Relaxed structures: P63/mmc Dy(0001) on P6/mmm MgB2(0001)

3 cells of Dy(0001) on 4 of MgB2(0001), with [01-10] along [11-20]; the film is strained by −2.1% and −2.1% in the plane and +1.8% along its normal. The learned potential PET-MAD placed the film on the substrate, for up to three pairs of terminations. DFT then relaxed up to 6 Å on each side of the interface, with the rest of the substrate held and the rest of the film rigid, and the same atoms of each slab alone.

The interface (B32Dy15Mg16), relaxed in r2SCAN+rVV10:
63
Lattice="6.135 0 0 -3.0675 5.3131 0 0 0 40.32" pbc="T T F"
Mg 0 0.002 7.336
Mg 3.068 0.002 7.336
Mg -1.534 2.658 7.336
Mg 1.534 2.658 7.336
B 1.535 0.886 8.989
B 4.602 0.886 8.989
B 0 1.772 8.988
B 3.067 1.772 8.988
B 0.001 3.542 8.989
B 3.069 3.542 8.989
B -1.534 4.429 8.988
B 1.534 4.429 8.988
Mg 0 0.003 10.726
Mg 3.067 0.003 10.726
Mg -1.534 2.659 10.726
Mg 1.533 2.659 10.726
B 1.534 0.885 12.413
B 4.601 0.885 12.413
B 0 1.771 12.413
B 3.067 1.771 12.413
B 0 3.542 12.413
B 3.068 3.542 12.413
B -1.534 4.428 12.413
B 1.534 4.428 12.413
Mg 0 0 14.159
Mg 3.067 0 14.159
Mg -1.534 2.657 14.159
Mg 1.534 2.657 14.159
B 1.545 0.88 15.932
B 4.615 0.875 15.935
B -0.011 1.777 15.935
B 3.052 1.776 15.935
B 0.01 3.531 15.929
B 3.079 3.535 15.935
B -1.547 4.43 15.929
B 1.524 4.434 15.932
Mg -1.533 2.656 17.708
Mg 1.535 2.654 17.709
Mg -3.067 5.311 17.708
Mg 0 5.311 17.702
B 1.531 0.847 19.448
B 4.57 0.906 19.445
B 3.104 1.752 19.446
B 0.03 3.556 19.435
B 1.505 4.404 19.448
B -1.533 4.458 19.435
B 0.006 1.767 19.497
B 3.065 3.543 19.497
Dy 5.83 0.003 21.402
Dy 1.693 2.393 21.402
Dy -1.362 2.949 21.414
Dy 3.074 0.002 24.242
Dy 0.005 1.77 24.564
Dy 3.071 3.542 24.564
Dy 5.121 0.005 27.266
Dy 2.054 1.776 27.266
Dy -1.014 3.547 27.266
Dy 0.005 1.768 30.179
Dy 3.073 3.539 30.179
Dy 0.005 5.31 30.179
Dy 2.053 1.763 32.97
Dy -1.015 3.534 32.97
Dy 2.053 5.305 32.97

The strained slab of P63/mmc Dy(0001) alone (Dy15), relaxed in r2SCAN+rVV10:
15
Lattice="6.135 0 0 -3.0675 5.3131 0 0 0 25.6" pbc="T T F"
Dy 2.048 1.759 7.217
Dy -1.019 3.53 7.221
Dy 2.048 5.301 7.219
Dy 0.009 1.769 9.97
Dy 3.076 3.54 9.97
Dy 0.009 5.311 9.971
Dy 2.052 1.768 12.804
Dy -1.015 3.539 12.804
Dy 2.052 5.31 12.804
Dy 0.004 1.76 15.717
Dy 3.071 3.531 15.717
Dy 0.004 5.302 15.717
Dy 2.051 1.755 18.508
Dy -1.016 3.526 18.508
Dy 2.051 5.297 18.508
